Relaxed point defects in TlPd3 (Pm-3m)

Each is one defect in a periodic cell, named by the atoms that it adds and removes. Nearby atoms may have rearranged, and its site needn't be the most stable one. Unless it was free, the lattice is the bulk crystal's, which may come from another functional.

One interstitial H atom (HPd24Tl8), relaxed in r2SCAN with the lattice free:
33
Lattice="8.1026 0 0 0 8.1026 0 8.1026 8.1026 8.1026" pbc="T T T"
H 2.054 1.991 1.989
Pd 4.086 1.991 1.989
Pd 8.125 1.991 1.989
Pd 2.054 4.023 1.989
Pd 6.106 4.014 1.989
Pd 4.077 6.042 1.989
Pd 8.134 6.042 1.989
Pd 2.054 8.062 1.989
Pd 6.106 8.071 1.989
Tl 4.087 4.024 4.022
Tl 8.124 4.024 4.022
Pd 6.106 6.042 4.013
Pd 10.157 6.042 4.012
Tl 4.087 8.061 4.022
Tl 8.124 8.061 4.022
Pd 6.106 10.094 4.012
Pd 10.157 10.094 4.021
Pd 8.133 6.042 6.041
Pd 12.181 6.042 6.041
Pd 6.106 8.07 6.041
Pd 10.157 8.071 6.041
Pd 8.134 10.094 6.041
Pd 12.179 10.094 6.041
Pd 6.106 12.118 6.041
Pd 10.157 12.116 6.041
Tl 8.124 8.061 8.059
Tl 12.19 8.061 8.059
Pd 10.157 10.094 8.06
Pd 14.208 10.094 8.069
Tl 8.124 12.127 8.059
Tl 12.19 12.127 8.059
Pd 10.157 14.145 8.069
Pd 14.208 14.145 8.068
